Relaxed structures from a DFT study of As on Ga's site at the extrinsic stacking fault on (0001) in GaN (P63mc)

They can include metastable forms and reference structures, such as a clean host or a free molecule. Learned potentials proposed many of the starting structures, and made any amorphous part.

A guest at one site (AsGa131N132), relaxed in r2SCAN:
264
Lattice="9.551 -5.5143 0 0 11.0286 0 0 0 28.5262" pbc="T T T"
Ga 6.368 -0.002 0.006
Ga 4.775 2.755 0.008
Ga 0 5.513 0.008
Ga 3.184 5.512 0.006
Ga 4.776 8.269 0.008
N 7.961 -2.759 1.948
N 3.183 -0.003 1.948
N 1.591 2.755 1.948
N 7.959 2.757 1.948
N 6.369 5.511 1.948
N 1.593 8.271 1.948
N 0 11.027 1.943
N 6.368 -0.002 1.956
N 4.776 2.755 1.957
N 0 5.512 1.957
N 3.184 5.512 1.956
N 4.776 8.27 1.957
Ga 4.774 -0.92 2.587
Ga 7.96 -0.923 2.587
Ga 0 1.835 2.582
Ga 3.182 1.835 2.583
Ga 6.369 1.837 2.587
Ga 1.592 4.591 2.587
Ga 4.778 4.594 2.587
Ga 7.961 4.594 2.582
Ga 6.37 7.349 2.583
Ga 0 7.353 2.583
Ga 3.182 7.352 2.587
Ga 1.591 10.108 2.582
N 4.775 -0.92 4.539
N 7.959 -0.921 4.539
N 0 1.836 4.536
N 3.183 1.836 4.536
N 6.368 1.836 4.539
N 1.592 4.593 4.539
N 4.776 4.594 4.539
N 7.96 4.594 4.536
N 0 7.351 4.536
N 3.183 7.351 4.539
N 6.368 7.35 4.536
N 1.592 10.108 4.536
Ga 7.96 -2.759 5.171
Ga 3.183 -0.002 5.171
Ga 6.368 -0.002 5.171
Ga 1.592 2.755 5.171
Ga 4.775 2.755 5.17
Ga 7.96 2.756 5.171
Ga 0 5.513 5.17
Ga 3.184 5.512 5.171
Ga 6.368 5.512 5.171
Ga 1.592 8.27 5.171
Ga 4.776 8.269 5.17
Ga 0 11.027 5.17
N 7.96 -2.758 7.124
N 3.185 -0.002 7.124
N 6.368 -0.002 7.124
N 1.592 2.756 7.124
N 4.775 2.755 7.123
N 7.959 2.755 7.124
N 0 5.513 7.123
N 3.184 5.512 7.124
N 6.367 5.512 7.124
N 1.593 8.269 7.124
N 4.776 8.269 7.123
N 0 11.027 7.123
Ga 4.777 -0.922 7.757
Ga 7.96 -0.92 7.757
Ga 0 1.837 7.756
Ga 3.184 1.836 7.756
Ga 6.367 1.836 7.757
Ga 1.592 4.595 7.757
Ga 4.775 4.593 7.757
Ga 7.959 4.593 7.756
Ga 0 7.351 7.756
Ga 3.185 7.35 7.757
Ga 6.368 7.35 7.756
Ga 1.593 10.107 7.756
N 4.778 -0.923 9.711
N 7.96 -0.918 9.711
N 0 1.838 9.709
N 3.182 1.835 9.709
N 6.365 1.835 9.711
N 1.592 4.597 9.711
N 4.773 4.592 9.711
N 7.958 4.593 9.709
N 3.187 7.349 9.711
N 6.369 7.35 9.709
N 0 7.353 9.709
N 1.594 10.107 9.709
Ga 7.96 -2.756 10.339
Ga 3.187 -0.003 10.339
Ga 6.368 -0.002 10.347
Ga 1.592 2.758 10.339
Ga 4.773 2.753 10.344
Ga 7.957 2.754 10.339
Ga 0 5.516 10.344
Ga 3.184 5.512 10.347
Ga 6.365 5.511 10.339
Ga 1.595 8.268 10.339
Ga 4.779 8.268 10.344
Ga 0 11.027 10.335
N 7.96 -2.753 12.294
N 3.189 -0.005 12.294
N 6.368 -0.002 12.305
N 1.592 2.761 12.294
N 4.769 2.752 12.299
N 7.954 2.753 12.294
N 0 5.52 12.299
N 3.184 5.512 12.305
N 6.363 5.509 12.294
N 1.597 8.267 12.294
N 4.782 8.266 12.299
N 0 11.027 12.29
Ga 6.369 -1.839 12.942
Ga 1.597 0.92 12.913
Ga 4.776 0.916 12.942
Ga 7.958 0.918 12.942
Ga 0 3.683 12.928
Ga 3.183 3.675 12.942
Ga 6.36 3.67 12.928
Ga 1.593 6.432 12.942
Ga 4.776 6.43 12.942
Ga 7.954 6.434 12.913
Ga 0 9.183 12.913
Ga 3.192 9.184 12.928
N 6.368 -1.84 14.9
N 1.599 0.921 14.865
N 4.776 0.916 14.9
N 7.959 0.918 14.9
N 0 3.684 14.883
N 3.183 3.675 14.9
N 6.359 3.669 14.883
N 1.593 6.432 14.9
N 4.776 6.431 14.9
N 7.952 6.436 14.865
N 0 9.18 14.865
N 3.193 9.184 14.883
Ga 4.776 -0.921 15.54
Ga 7.96 -0.921 15.54
Ga 0 1.838 15.463
Ga 3.184 1.837 15.537
Ga 6.367 1.837 15.54
Ga 1.592 4.593 15.54
Ga 4.776 4.593 15.54
Ga 7.958 4.592 15.463
Ga 0 7.35 15.537
Ga 3.184 7.351 15.54
Ga 6.367 7.351 15.537
Ga 1.594 10.107 15.463
N 0 1.796 17.414
N 7.994 4.613 17.414
N 1.557 10.128 17.414
N 4.764 -0.921 17.496
N 7.965 -0.931 17.496
N 3.18 1.834 17.493
N 6.374 1.846 17.496
N 1.587 4.583 17.496
N 4.787 4.594 17.496
N 6.371 7.348 17.493
N 0 7.355 17.493
N 3.178 7.36 17.496
Ga 6.368 -0.002 18.149
Ga 3.184 5.512 18.149
Ga 7.954 -2.764 18.154
Ga 3.182 0.005 18.154
Ga 1.598 2.75 18.154
Ga 4.775 2.755 18.155
Ga 7.966 2.753 18.154
Ga 0 5.513 18.155
Ga 6.369 5.52 18.154
Ga 1.585 8.267 18.154
Ga 4.776 8.269 18.155
As 0 11.027 18.166
N 7.971 -2.763 20.095
N 3.174 -0.01 20.095
N 6.368 -0.002 20.092
N 1.58 2.751 20.095
N 4.768 2.751 20.1
N 7.957 2.768 20.095
N 0 5.521 20.1
N 3.184 5.512 20.092
N 6.377 5.504 20.095
N 1.594 8.282 20.095
N 4.783 8.265 20.1
Ga 4.777 -0.922 20.751
Ga 7.96 -0.919 20.751
Ga 3.173 1.83 20.759
Ga 6.366 1.835 20.751
Ga 1.592 4.595 20.751
Ga 4.774 4.592 20.751
Ga 3.186 7.35 20.751
Ga 6.379 7.344 20.759
Ga 0 7.364 20.759
Ga 0 1.869 20.851
Ga 7.931 4.577 20.851
Ga 1.62 10.091 20.851
N 0 11.027 20.862
N 4.791 -0.923 22.696
N 7.954 -0.907 22.696
N 3.18 1.834 22.705
N 6.358 1.824 22.696
N 1.598 4.608 22.696
N 4.761 4.591 22.696
N 3.193 7.338 22.696
N 6.372 7.348 22.705
N 0 7.355 22.705
N 0 1.944 22.796
N 7.866 4.539 22.796
N 1.686 10.054 22.796
Ga 0 11.027 23.154
Ga 6.368 -0.002 23.348
Ga 4.776 2.755 23.344
Ga 0 5.513 23.344
Ga 3.184 5.512 23.348
Ga 4.776 8.27 23.344
Ga 7.945 -2.733 23.383
Ga 3.213 -0.002 23.383
Ga 7.944 2.73 23.383
Ga 1.607 2.781 23.383
Ga 6.338 5.512 23.383
Ga 1.607 8.244 23.383
N 0 11.027 25.231
N 7.944 -2.75 25.324
N 3.199 0.007 25.324
N 6.368 -0.002 25.299
N 7.96 2.738 25.324
N 1.607 2.764 25.324
N 4.78 2.758 25.296
N 0 5.507 25.296
N 3.184 5.512 25.299
N 6.352 5.521 25.324
N 1.592 8.252 25.324
N 4.771 8.272 25.296
Ga 4.78 -0.923 25.948
Ga 7.959 -0.917 25.948
Ga 0 1.817 25.904
Ga 6.364 1.834 25.948
Ga 1.593 4.597 25.948
Ga 4.772 4.592 25.948
Ga 7.977 4.603 25.904
Ga 3.187 7.348 25.948
Ga 1.575 10.118 25.904
Ga 3.192 1.841 25.952
Ga 0 7.341 25.952
Ga 6.36 7.355 25.952
N 4.779 -0.924 27.896
N 7.96 -0.917 27.896
N 0 1.834 27.872
N 3.187 1.838 27.899
N 6.364 1.835 27.896
N 1.591 4.597 27.896
N 4.773 4.591 27.896
N 7.961 4.594 27.872
N 0 7.347 27.899
N 3.188 7.349 27.896
N 6.365 7.352 27.899
N 1.591 10.109 27.872
Ga 7.964 -2.761 28.519
Ga 3.18 -0.005 28.519
Ga 1.587 2.753 28.519
Ga 7.959 2.761 28.519
Ga 6.372 5.509 28.519
Ga 1.593 8.275 28.519
Ga 0 11.027 28.512

A guest at one site (AsGa131N132), relaxed in r2SCAN:
264
Lattice="9.551 -5.5143 0 0 11.0286 0 0 0 28.5262" pbc="T T T"
Ga 7.962 -2.738 0.004
Ga 9.537 0.028 0.011
Ga 1.563 2.819 0.03
Ga 4.806 2.819 0.03
Ga 7.958 2.777 0.004
Ga 6.384 5.542 0.011
Ga 3.185 5.55 0.008
N 4.777 -2.734 1.943
N 0.003 0.021 1.947
N 3.185 0.031 1.929
N 6.367 0.021 1.947
N 1.593 8.294 1.943
N 7.962 -2.736 1.954
N 9.548 0.022 1.959
N 1.585 2.786 1.968
N 4.784 2.786 1.968
N 7.959 2.778 1.954
N 3.185 5.538 1.957
N 6.372 5.536 1.959
Ga 6.368 -3.652 2.592
Ga 9.548 -3.659 2.599
Ga 1.595 -0.896 2.583
Ga 4.774 -0.896 2.583
Ga 7.957 -0.899 2.595
Ga 3.185 1.864 2.589
Ga 6.373 1.856 2.599
Ga 1.591 4.625 2.604
Ga 4.779 4.625 2.604
Ga 7.964 4.616 2.595
Ga 0.002 7.377 2.592
Ga 3.185 7.379 2.59
N 6.368 -3.657 4.543
N 1.595 -0.9 4.536
N 4.775 -0.9 4.536
N 7.959 -0.902 4.545
N 0 1.854 4.547
N 3.185 1.856 4.54
N 6.37 1.854 4.547
N 7.962 4.613 4.545
N 0.002 7.371 4.543
N 3.185 7.372 4.541
N 1.593 4.615 4.55
N 4.777 4.615 4.55
Ga 4.776 -2.738 5.182
Ga 7.959 -2.74 5.186
Ga 0.003 0.015 5.185
Ga 3.185 0.018 5.182
Ga 6.366 0.015 5.185
Ga 1.593 2.774 5.185
Ga 4.777 2.774 5.185
Ga 7.961 2.774 5.186
Ga -0.001 5.533 5.186
Ga 3.185 5.535 5.188
Ga 6.37 5.533 5.186
Ga 1.594 8.29 5.182
N 4.776 -2.744 7.132
N 7.96 -2.745 7.135
N 0.002 0.012 7.134
N 3.185 0.012 7.132
N 6.367 0.012 7.134
N 1.593 2.769 7.134
N 4.776 2.769 7.134
N 7.96 2.769 7.135
N 0 5.527 7.135
N 3.185 5.528 7.136
N 6.369 5.527 7.135
N 1.593 8.284 7.132
Ga 6.368 -3.664 7.776
Ga 1.594 -0.907 7.776
Ga 4.776 -0.907 7.776
Ga 7.96 -0.907 7.776
Ga 0.001 1.85 7.775
Ga 3.185 1.85 7.776
Ga 6.368 1.85 7.775
Ga 1.593 4.607 7.776
Ga 4.777 4.607 7.776
Ga 7.961 4.607 7.776
Ga 0.002 7.365 7.776
Ga 3.185 7.365 7.776
N 6.368 -3.669 9.725
N 1.593 -0.912 9.725
N 4.776 -0.912 9.725
N 7.96 -0.912 9.726
N 0.001 1.845 9.725
N 3.185 1.845 9.725
N 6.368 1.845 9.725
N 1.593 4.602 9.726
N 4.777 4.602 9.726
N 7.961 4.602 9.726
N 0.001 7.359 9.725
N 3.185 7.359 9.725
Ga 4.777 -2.751 10.365
Ga 7.96 -2.751 10.365
Ga 0.002 0.006 10.365
Ga 3.185 0.006 10.365
Ga 6.368 0.006 10.365
Ga 1.593 2.763 10.365
Ga 4.777 2.763 10.365
Ga 7.96 2.763 10.365
Ga 0.001 5.521 10.365
Ga 3.185 5.52 10.365
Ga 6.369 5.521 10.365
Ga 1.593 8.278 10.365
N 4.777 -2.757 12.317
N 7.961 -2.756 12.317
N 0.002 0.001 12.317
N 3.185 0.001 12.317
N 6.368 0.001 12.317
N 1.593 2.758 12.317
N 4.776 2.758 12.317
N 7.96 2.758 12.317
N 0 5.515 12.316
N 3.185 5.515 12.317
N 6.369 5.515 12.316
N 1.593 8.272 12.317
Ga 7.961 -4.595 12.959
Ga 3.185 -1.838 12.959
Ga 6.369 -1.838 12.959
Ga 1.593 0.919 12.959
Ga 4.776 0.919 12.959
Ga 7.959 0.919 12.959
Ga 0.001 3.677 12.959
Ga 3.185 3.677 12.96
Ga 6.368 3.677 12.959
Ga 1.592 6.433 12.959
Ga 4.777 6.433 12.959
Ga 0.001 9.19 12.959
N 6.369 -1.844 14.91
N 1.593 0.914 14.911
N 4.776 0.914 14.911
N 7.958 0.914 14.91
N 0.002 3.672 14.91
N 3.185 3.672 14.912
N 6.367 3.672 14.91
N 1.592 6.427 14.91
N 4.778 6.427 14.91
N 7.962 6.428 14.91
N 0.001 9.185 14.91
N 3.185 9.185 14.91
Ga 3.185 7.345 15.549
Ga 4.777 -0.925 15.552
Ga 7.961 -0.925 15.552
Ga 0.002 1.834 15.553
Ga 3.185 1.833 15.554
Ga 6.367 1.834 15.553
Ga 9.55 1.831 15.552
Ga 1.593 4.59 15.556
Ga 4.776 4.59 15.556
Ga 7.959 4.589 15.552
Ga 6.37 7.346 15.552
Ga 1.593 10.104 15.552
N 4.778 -0.93 17.503
N 7.962 -0.931 17.503
N 0.003 1.831 17.504
N 3.185 1.829 17.506
N 6.367 1.831 17.504
N 9.548 1.825 17.503
N 1.594 4.584 17.508
N 4.776 4.584 17.508
N 7.958 4.584 17.503
N 3.185 7.339 17.498
N 6.372 7.339 17.503
N 1.591 10.098 17.503
Ga 3.185 -0.011 18.145
Ga 6.373 -0.008 18.141
Ga 9.548 5.507 18.141
Ga 1.592 8.255 18.14
Ga 4.777 8.255 18.14
Ga 7.961 -2.768 18.15
Ga 1.594 2.746 18.154
Ga 4.775 2.746 18.154
Ga 7.959 2.746 18.15
Ga 0.001 5.502 18.151
Ga 3.185 5.504 18.153
Ga 6.368 5.502 18.151
N 7.962 -2.772 20.102
N 3.185 -0.021 20.094
N 6.379 -0.007 20.087
N 1.597 2.741 20.109
N 4.772 2.741 20.109
N 7.959 2.743 20.102
N 0.003 5.496 20.102
N 3.185 5.5 20.104
N 6.366 5.496 20.102
N 9.541 5.507 20.087
N 1.59 8.245 20.084
N 4.779 8.245 20.084
Ga 4.793 -0.944 20.709
Ga 7.961 -0.934 20.742
Ga 0.002 1.824 20.744
Ga 6.367 1.824 20.744
Ga 1.595 4.581 20.746
Ga 4.774 4.581 20.746
Ga 7.959 4.581 20.742
Ga 0.001 7.335 20.742
Ga 3.185 7.342 20.742
Ga 6.369 7.335 20.742
Ga 1.577 10.084 20.709
Ga 3.185 1.811 20.75
N 4.82 -0.958 22.632
N 1.55 10.071 22.632
N 7.963 -0.937 22.694
N 0.012 1.827 22.705
N 3.185 1.79 22.716
N 6.358 1.827 22.705
N 9.544 1.815 22.69
N 1.598 4.579 22.703
N 4.772 4.579 22.703
N 7.958 4.578 22.694
N 3.185 7.344 22.694
N 6.376 7.329 22.691
Ga 7.961 -2.774 23.334
Ga 3.185 -0.112 23.271
Ga 6.363 -0.02 23.325
Ga 9.548 -0.017 23.336
Ga 1.607 2.741 23.329
Ga 4.763 2.741 23.329
Ga 7.959 2.74 23.334
Ga 3.185 5.512 23.34
Ga 6.373 5.498 23.336
Ga 1.587 8.259 23.344
Ga 4.782 8.259 23.344
Ga 0.007 11.008 23.325
N 3.185 -0.577 25.056
N 7.988 -2.774 25.29
N 0.017 -0.011 25.284
N 6.353 -0.011 25.284
N 9.523 -0.027 25.288
N 7.932 2.741 25.29
N 1.621 2.816 25.324
N 4.748 2.815 25.324
N 3.185 5.522 25.293
N 6.397 5.487 25.288
N 1.524 8.169 25.291
N 4.846 8.169 25.291
Ga 4.782 -1.006 25.893
Ga 7.945 -0.937 25.93
Ga 0.015 1.823 25.939
Ga 6.354 1.822 25.939
Ga 9.507 1.797 25.937
Ga 7.976 4.577 25.93
Ga 6.414 7.312 25.937
Ga 3.185 7.371 25.909
Ga 1.588 10.023 25.893
As 3.185 1.811 25.952
Ga 1.586 4.656 25.951
Ga 4.783 4.656 25.951
N 6.381 -3.659 27.891
N 1.598 -0.896 27.861
N 4.772 -0.896 27.861
N 7.954 -0.903 27.885
N 0.011 1.86 27.888
N 3.185 1.949 27.931
N 6.358 1.86 27.888
N 9.539 1.855 27.891
N 1.585 4.639 27.897
N 4.785 4.639 27.897
N 7.966 4.612 27.885
N 3.185 7.378 27.874
Ga 4.777 -2.737 28.513
Ga 0.01 0.015 28.52
Ga 3.185 0.024 28.502
Ga 6.359 0.015 28.52
Ga 1.592 8.292 28.513

A guest at one site (AsGa131N132), relaxed in r2SCAN:
264
Lattice="9.551 -5.5143 0 0 11.0286 0 0 0 28.5262" pbc="T T T"
Ga 3.221 -0.056 0.029
Ga 6.397 -0.017 0.007
Ga 4.843 2.753 0.029
Ga 7.989 2.757 0.01
Ga 6.382 5.504 0.003
Ga 4.791 8.245 0.01
Ga 1.608 8.264 0.003
N 7.977 -2.768 1.942
N 0.018 -0.008 1.946
N 1.617 2.743 1.928
N 0.019 5.504 1.942
N 3.2 5.503 1.946
N 3.203 -0.02 1.967
N 6.386 -0.011 1.956
N 4.803 2.75 1.967
N 7.979 2.75 1.958
N 6.384 5.503 1.953
N 1.61 8.263 1.953
N 4.791 8.258 1.958
Ga 6.387 -3.687 2.591
Ga 4.799 -0.935 2.603
Ga 7.98 -0.931 2.589
Ga 0.02 1.83 2.582
Ga 3.205 1.826 2.588
Ga 6.393 1.826 2.603
Ga 1.609 4.583 2.582
Ga 4.792 4.591 2.598
Ga 7.977 4.589 2.594
Ga 0.019 7.34 2.591
Ga 3.198 7.34 2.594
Ga 1.604 10.098 2.598
N 6.383 -3.684 4.542
N 1.604 -0.927 4.546
N 4.791 -0.928 4.549
N 7.974 -0.928 4.539
N 0.016 1.831 4.534
N 3.198 1.83 4.538
N 6.383 1.829 4.549
N 1.606 4.585 4.534
N 4.789 4.589 4.546
N 7.973 4.589 4.544
N 0.015 7.343 4.542
N 3.197 7.344 4.544
Ga 7.975 -2.765 5.181
Ga 0.013 -0.005 5.184
Ga 3.197 -0.008 5.184
Ga 6.384 -0.009 5.187
Ga 1.606 2.749 5.181
Ga 4.789 2.75 5.183
Ga 7.975 2.75 5.185
Ga 0.015 5.505 5.181
Ga 3.195 5.506 5.184
Ga 6.381 5.508 5.185
Ga 1.605 8.263 5.185
Ga 4.789 8.261 5.185
N 4.785 -2.763 7.134
N 7.969 -2.763 7.131
N 0.009 -0.004 7.133
N 3.193 -0.005 7.133
N 6.378 -0.006 7.135
N 1.601 2.752 7.131
N 4.785 2.752 7.133
N 7.969 2.752 7.134
N 0.01 5.509 7.131
N 3.192 5.509 7.133
N 6.377 5.509 7.134
N 1.601 8.266 7.134
Ga 6.377 -3.681 7.775
Ga 1.601 -0.924 7.774
Ga 4.784 -0.924 7.775
Ga 7.969 -0.925 7.775
Ga 0.009 1.834 7.775
Ga 3.192 1.833 7.774
Ga 6.377 1.833 7.775
Ga 1.6 4.59 7.775
Ga 4.784 4.59 7.774
Ga 7.968 4.591 7.775
Ga 0.009 7.347 7.775
Ga 3.192 7.347 7.775
N 6.372 -3.678 9.724
N 1.596 -0.921 9.724
N 4.78 -0.921 9.724
N 7.964 -0.922 9.724
N 0.005 1.836 9.724
N 3.188 1.836 9.724
N 6.372 1.836 9.724
N 1.596 4.593 9.724
N 4.78 4.593 9.724
N 7.964 4.593 9.725
N 0.005 7.35 9.724
N 3.188 7.35 9.725
Ga 4.78 -2.76 10.364
Ga 7.963 -2.759 10.364
Ga 0.004 -0.002 10.364
Ga 3.188 -0.002 10.364
Ga 6.371 -0.002 10.364
Ga 1.596 2.755 10.364
Ga 4.779 2.755 10.364
Ga 7.963 2.755 10.364
Ga 0.004 5.512 10.364
Ga 3.187 5.512 10.364
Ga 6.371 5.512 10.364
Ga 1.596 8.269 10.364
N 4.775 -2.757 12.315
N 7.958 -2.757 12.316
N 0 0.001 12.315
N 3.183 0.001 12.316
N 6.367 0.001 12.316
N 1.591 2.758 12.316
N 4.775 2.757 12.316
N 7.959 2.758 12.315
N -0.001 5.515 12.316
N 3.183 5.514 12.315
N 6.367 5.514 12.315
N 1.591 8.272 12.315
Ga 7.958 -4.594 12.958
Ga 3.183 -1.837 12.958
Ga 6.365 -1.837 12.958
Ga 9.55 -1.837 12.958
Ga 1.591 0.92 12.958
Ga 4.775 0.92 12.959
Ga 7.958 0.921 12.958
Ga 3.183 3.677 12.958
Ga 6.366 3.676 12.958
Ga 1.591 6.434 12.958
Ga 4.774 6.433 12.958
Ga -0.001 9.192 12.958
N 7.953 -4.592 14.909
N 3.179 -1.834 14.909
N 6.36 -1.835 14.909
N 9.545 -1.835 14.909
N 1.587 0.923 14.91
N 4.77 0.922 14.911
N 7.953 0.924 14.909
N 3.178 3.679 14.91
N 6.362 3.678 14.909
N 9.546 3.681 14.909
N 1.586 6.437 14.909
N 4.769 6.435 14.909
Ga 7.952 -0.915 15.548
Ga 9.544 -3.673 15.551
Ga 1.588 -0.915 15.552
Ga 4.769 -0.915 15.555
Ga 3.178 1.841 15.553
Ga 6.361 1.842 15.555
Ga 9.545 1.844 15.551
Ga 1.586 4.599 15.551
Ga 4.77 4.597 15.552
Ga 7.952 4.598 15.551
Ga 3.177 7.357 15.551
Ga 6.359 7.355 15.551
N 9.539 -3.671 17.502
N 1.586 -0.913 17.503
N 4.765 -0.912 17.507
N 7.946 -0.911 17.497
N 3.174 1.844 17.505
N 6.356 1.844 17.507
N 9.54 1.849 17.501
N 1.582 4.603 17.502
N 4.768 4.598 17.503
N 7.947 4.6 17.502
N 3.174 7.361 17.502
N 6.353 7.357 17.501
Ga 7.943 -2.749 18.139
Ga 9.536 0.01 18.139
Ga 1.581 2.764 18.144
Ga 3.178 5.523 18.14
Ga 6.356 5.52 18.149
Ga 9.541 5.515 18.14
Ga 1.582 8.278 18.149
Ga 4.764 -2.75 18.15
Ga 3.173 0.008 18.153
Ga 6.357 0.006 18.152
Ga 4.764 2.762 18.153
Ga 7.947 2.764 18.15
N 4.76 -2.745 20.101
N 7.934 -2.745 20.083
N 3.17 0.013 20.108
N 6.354 0.008 20.103
N 9.528 0.016 20.083
N 1.572 2.768 20.093
N 4.758 2.763 20.108
N 7.941 2.765 20.101
N 3.182 5.528 20.086
N 6.353 5.521 20.101
N 9.538 5.509 20.086
N 1.579 8.281 20.101
Ga 6.351 -3.667 20.741
Ga 9.52 -3.677 20.708
Ga 1.579 -0.91 20.743
Ga 4.763 -0.909 20.745
Ga 7.949 -0.913 20.741
Ga 6.353 1.844 20.745
Ga 9.535 1.848 20.741
Ga 3.159 1.853 20.749
Ga 1.577 4.623 20.708
Ga 4.761 4.602 20.743
Ga 7.945 4.603 20.741
Ga 3.17 7.361 20.741
N 9.495 -3.693 22.631
N 1.578 4.653 22.631
N 1.586 -0.904 22.704
N 4.762 -0.906 22.702
N 7.95 -0.914 22.693
N 6.349 1.843 22.702
N 3.141 1.863 22.715
N 9.533 1.857 22.689
N 4.759 4.592 22.704
N 7.942 4.603 22.693
N 3.168 7.364 22.693
N 6.342 7.358 22.689
Ga 9.535 -5.499 23.324
Ga 7.944 -2.755 23.343
Ga 3.175 0.021 23.328
Ga 6.364 0.002 23.339
Ga 9.542 0.012 23.343
Ga 1.494 2.814 23.27
Ga 4.753 2.754 23.328
Ga 7.946 2.77 23.335
Ga 3.162 5.52 23.324
Ga 6.351 5.522 23.333
Ga 1.577 8.282 23.333
Ga 4.758 8.277 23.335
N 1.09 3.047 25.055
N 9.548 -5.495 25.283
N 7.834 -2.765 25.29
N 3.247 -0.004 25.323
N 6.373 -0.003 25.292
N 9.495 0.112 25.29
N 4.81 2.704 25.323
N 7.949 2.797 25.287
N 3.165 5.507 25.283
N 6.338 5.499 25.289
N 1.59 8.305 25.289
N 4.736 8.261 25.287
Ga 9.472 -3.636 25.892
Ga 4.824 -0.955 25.95
Ga 1.584 -0.898 25.938
Ga 7.974 -0.927 25.908
Ga 6.422 1.814 25.95
Ga 9.537 1.899 25.936
Ga 1.518 4.644 25.892
Ga 4.754 4.592 25.938
Ga 7.95 4.618 25.929
Ga 3.159 7.349 25.929
Ga 6.308 7.334 25.936
As 3.159 1.852 25.951
N 1.614 -0.92 27.887
N 4.808 -0.947 27.896
N 7.98 -0.931 27.873
N 0.021 1.831 27.86
N 3.278 1.784 27.93
N 6.408 1.824 27.896
N 1.608 4.581 27.86
N 4.788 4.577 27.887
N 7.975 4.593 27.884
N 3.194 7.34 27.884
N 6.375 7.334 27.89
N 0.02 7.356 27.89
Ga 7.975 -2.767 28.512
Ga 0.016 0.002 28.518
Ga 1.611 2.746 28.5
Ga 0.017 5.506 28.512
Ga 3.191 5.5 28.518
